Relaxed crystal structures

Y2AcS4 (Cmcm), relaxed in r2SCAN:
{"group": "Cmcm", "cell": {"a": 3.998, "b": 12.998, "c": 13.359}, "sites": [["Ac", "4c", 0, 0.1191, 0.25], ["Y", "8f", 0, 0.3706, 0.0636], ["S", "4a", 0, 0, 0], ["S", "4c", 0, 0.4501, 0.25], ["S", "8f", 0, 0.2697, 0.6167]]}

Y2AcS4 (Cmcm), relaxed in PBEsol:
{"group": "Cmcm", "cell": {"a": 3.946, "b": 12.816, "c": 13.185}, "sites": [["Ac", "4c", 0, 0.1176, 0.25], ["Y", "8f", 0, 0.3696, 0.0631], ["S", "4a", 0, 0, 0], ["S", "4c", 0, 0.4476, 0.25], ["S", "8f", 0, 0.2697, 0.6182]]}

Y2AcSe4 (Cmcm), relaxed in r2SCAN:
{"group": "Cmcm", "cell": {"a": 4.16, "b": 13.491, "c": 13.962}, "sites": [["Ac", "4c", 0, 0.1194, 0.25], ["Y", "8f", 0, 0.3708, 0.0632], ["Se", "4a", 0, 0, 0], ["Se", "4c", 0, 0.4496, 0.25], ["Se", "8f", 0, 0.27, 0.6174]]}

BaTh2S4 (Cmcm), relaxed in r2SCAN:
{"group": "Cmcm", "cell": {"a": 4.183, "b": 13.505, "c": 13.763}, "sites": [["Ba", "4c", 0, 0.1151, 0.25], ["Th", "8f", 0, 0.3758, 0.0608], ["S", "4a", 0, 0, 0], ["S", "4c", 0, 0.443, 0.25], ["S", "8f", 0, 0.2622, 0.6131]]}

La2AcS4 (Cmcm), relaxed in PBEsol:
{"group": "Cmcm", "cell": {"a": 4.07, "b": 13.689, "c": 13.522}, "sites": [["Ac", "4c", 0, 0.1222, 0.25], ["La", "8f", 0, 0.3703, 0.0677], ["S", "4a", 0, 0, 0], ["S", "4c", 0, 0.4678, 0.25], ["S", "8f", 0, 0.2733, 0.6214]]}

Y2AcSeS3 (Cmcm), relaxed in r2SCAN:
{"group": "Cmcm", "cell": {"a": 4.045, "b": 13.273, "c": 13.302}, "sites": [["Ac", "4c", 0, 0.1149, 0.25], ["Y", "8f", 0, 0.3634, 0.0678], ["Se", "4a", 0, 0, 0], ["S", "4c", 0, 0.4501, 0.25], ["S", "8f", 0, 0.2721, 0.6175]]}

Lu2AcS4 (Cmcm), relaxed in r2SCAN:
{"group": "Cmcm", "cell": {"a": 3.941, "b": 12.724, "c": 13.19}, "sites": [["Ac", "4c", 0, 0.1185, 0.25], ["Lu", "8f", 0, 0.3702, 0.063], ["S", "4a", 0, 0, 0], ["S", "4c", 0, 0.4436, 0.25], ["S", "8f", 0, 0.2678, 0.6142]]}
